Relaxed structures: P-3m1 PdTe2(0001) on Fm-3m Au(111)

7 cells of PdTe2(0001) on 13 of Au(111), with [5-1-40] along [3-41]; the film is strained by −2.3% and −2.3% in the plane and +3.1% along its normal. The learned potential PET-MAD placed the film on the substrate, for up to three pairs of terminations. DFT then relaxed up to 6 Å on each side of the interface, with the rest of the substrate held and the rest of the film rigid, and the same atoms of each slab alone.

The interface (65 Au, 21 Pd and 42 Te atoms), relaxed in r2SCAN+rVV10:
128
Lattice="-2.9074 10.0714 0 -7.2684 -7.5535 0 0 0 40.32" pbc="T T F"
Au -7.267 -5.878 7.352
Au -5.813 -3.36 7.352
Au -7.267 -0.842 7.352
Au -4.359 -0.842 7.352
Au -1.452 -0.842 7.352
Au -8.721 1.676 7.352
Au -5.813 1.676 7.352
Au -2.906 1.676 7.352
Au -7.267 4.194 7.352
Au -4.359 4.194 7.352
Au -1.452 4.194 7.352
Au -5.813 6.711 7.352
Au -2.906 6.711 7.352
Au -5.814 -5.04 9.78
Au -7.268 -2.522 9.78
Au -4.361 -2.522 9.78
Au -8.722 -0.004 9.78
Au -5.814 -0.004 9.78
Au -2.907 -0.004 9.78
Au -7.268 2.514 9.78
Au -4.361 2.514 9.78
Au -1.454 2.514 9.78
Au -5.814 5.032 9.78
Au -2.907 5.032 9.78
Au -4.361 7.549 9.78
Au -2.907 10.067 9.78
Au -7.268 -4.196 12.151
Au -4.361 -4.196 12.151
Au -8.722 -1.679 12.151
Au -5.815 -1.679 12.151
Au -2.907 -1.679 12.151
Au -7.268 0.839 12.151
Au -4.361 0.839 12.151
Au -1.454 0.839 12.151
Au -8.722 3.357 12.151
Au -5.815 3.357 12.151
Au -2.907 3.357 12.151
Au -4.361 5.875 12.151
Au -2.907 8.393 12.151
Au -7.264 -5.868 14.515
Au -5.827 -3.341 14.502
Au -7.271 -0.832 14.524
Au -4.345 -0.83 14.505
Au -1.448 -0.825 14.524
Au -8.717 1.678 14.49
Au -5.815 1.682 14.515
Au -2.924 1.684 14.511
Au -7.269 4.197 14.527
Au -4.349 4.211 14.509
Au -1.444 4.186 14.516
Au -5.815 6.699 14.506
Au -2.917 6.722 14.512
Au -7.257 -7.518 16.892
Au -5.833 -5.018 16.881
Au -7.265 -2.493 16.923
Au -4.373 -2.514 16.854
Au -8.768 0.005 16.897
Au -5.822 0.01 16.883
Au -2.927 -0.009 16.925
Au -7.268 2.49 16.9
Au -4.365 2.54 16.887
Au -1.475 2.528 16.899
Au -2.922 5.036 16.884
Au -5.849 5.056 16.93
Au -4.372 7.572 16.883
Te -1.989 1.354 19.419
Te -8.799 1.751 19.379
Te -5.284 3.612 19.404
Te -1.69 5.325 19.42
Te -5.702 -4.389 19.53
Te -5.488 -0.382 19.541
Te -5.026 7.505 19.529
Pd -7.982 -4.28 20.922
Pd -4.431 -2.457 20.931
Pd -0.89 -0.652 20.922
Pd -7.765 -0.29 20.921
Pd -4.237 1.532 20.919
Pd -7.551 3.647 20.913
Pd -3.989 5.457 20.915
Te -6.916 -6.305 22.333
Te -6.716 -2.336 22.34
Te -3.176 -0.533 22.341
Te -6.51 1.632 22.333
Te -2.974 3.421 22.322
Te -6.287 5.568 22.335
Te -2.749 7.376 22.337
Te -5.706 -4.405 24.776
Te -5.498 -0.448 24.776
Te -1.968 1.35 24.776
Te -8.821 1.71 24.776
Te -5.291 3.508 24.776
Te -1.76 5.307 24.776
Te -5.083 7.465 24.776
Pd -7.99 -4.283 26.201
Pd -4.46 -2.485 26.201
Pd -0.93 -0.687 26.201
Pd -7.783 -0.327 26.201
Pd -4.253 1.472 26.201
Pd -7.575 3.63 26.201
Pd -4.045 5.428 26.201
Te -6.951 -6.321 27.626
Te -6.743 -2.364 27.626
Te -3.213 -0.566 27.626
Te -6.535 1.592 27.626
Te -3.005 3.391 27.626
Te -6.328 5.549 27.626
Te -2.797 7.347 27.626
Te -5.707 -4.411 30.132
Te -5.5 -0.454 30.132
Te -1.969 1.344 30.132
Te -8.822 1.704 30.132
Te -5.292 3.502 30.132
Te -1.762 5.301 30.132
Te -5.084 7.459 30.132
Pd -7.992 -4.291 31.532
Pd -4.461 -2.492 31.532
Pd -0.931 -0.694 31.532
Pd -7.784 -0.334 31.532
Pd -4.254 1.465 31.532
Pd -7.576 3.623 31.532
Pd -4.046 5.421 31.532
Te -6.953 -6.329 32.961
Te -6.746 -2.372 32.961
Te -3.215 -0.574 32.961
Te -6.538 1.585 32.961
Te -3.008 3.383 32.961
Te -6.33 5.541 32.961
Te -2.8 7.34 32.961

The strained slab of P-3m1 PdTe2(0001) alone (21 Pd and 42 Te atoms), relaxed in r2SCAN+rVV10:
63
Lattice="-2.9074 10.0714 0 -7.2684 -7.5535 0 0 0 26.88" pbc="T T F"
Te -5.677 -4.368 6.681
Te -5.469 -0.411 6.681
Te -1.938 1.388 6.682
Te -8.792 1.747 6.681
Te -5.261 3.545 6.681
Te -1.73 5.344 6.681
Te -5.054 7.502 6.681
Pd -7.963 -4.248 8.109
Pd -4.432 -2.45 8.108
Pd -0.902 -0.651 8.108
Pd -7.754 -0.291 8.109
Pd -4.224 1.507 8.11
Pd -7.547 3.665 8.109
Pd -4.017 5.464 8.108
Te -6.926 -6.287 9.507
Te -6.719 -2.33 9.505
Te -3.187 -0.532 9.507
Te -6.51 1.626 9.507
Te -2.98 3.424 9.505
Te -6.303 5.583 9.507
Te -2.772 7.381 9.506
Te -5.681 -4.369 12.014
Te -5.473 -0.412 12.014
Te -1.943 1.386 12.014
Te -8.796 1.746 12.014
Te -5.266 3.545 12.014
Te -1.735 5.343 12.014
Te -5.058 7.501 12.014
Pd -7.965 -4.247 13.439
Pd -4.435 -2.449 13.439
Pd -0.905 -0.65 13.439
Pd -7.758 -0.29 13.439
Pd -4.227 1.508 13.439
Pd -7.55 3.666 13.439
Pd -4.02 5.465 13.439
Te -6.926 -6.284 14.864
Te -6.718 -2.328 14.864
Te -3.188 -0.529 14.864
Te -6.51 1.629 14.864
Te -2.98 3.427 14.864
Te -6.303 5.585 14.864
Te -2.772 7.384 14.864
Te -5.682 -4.375 17.37
Te -5.475 -0.418 17.37
Te -1.944 1.38 17.37
Te -8.797 1.74 17.37
Te -5.267 3.539 17.37
Te -1.737 5.337 17.37
Te -5.059 7.495 17.37
Pd -7.966 -4.254 18.77
Pd -4.436 -2.456 18.77
Pd -0.906 -0.657 18.77
Pd -7.759 -0.298 18.77
Pd -4.229 1.501 18.77
Pd -7.551 3.659 18.77
Pd -4.021 5.458 18.77
Te -6.928 -6.292 20.199
Te -6.721 -2.336 20.199
Te -3.19 -0.537 20.199
Te -6.513 1.621 20.199
Te -2.983 3.419 20.199
Te -6.305 5.578 20.199
Te -2.775 7.376 20.199
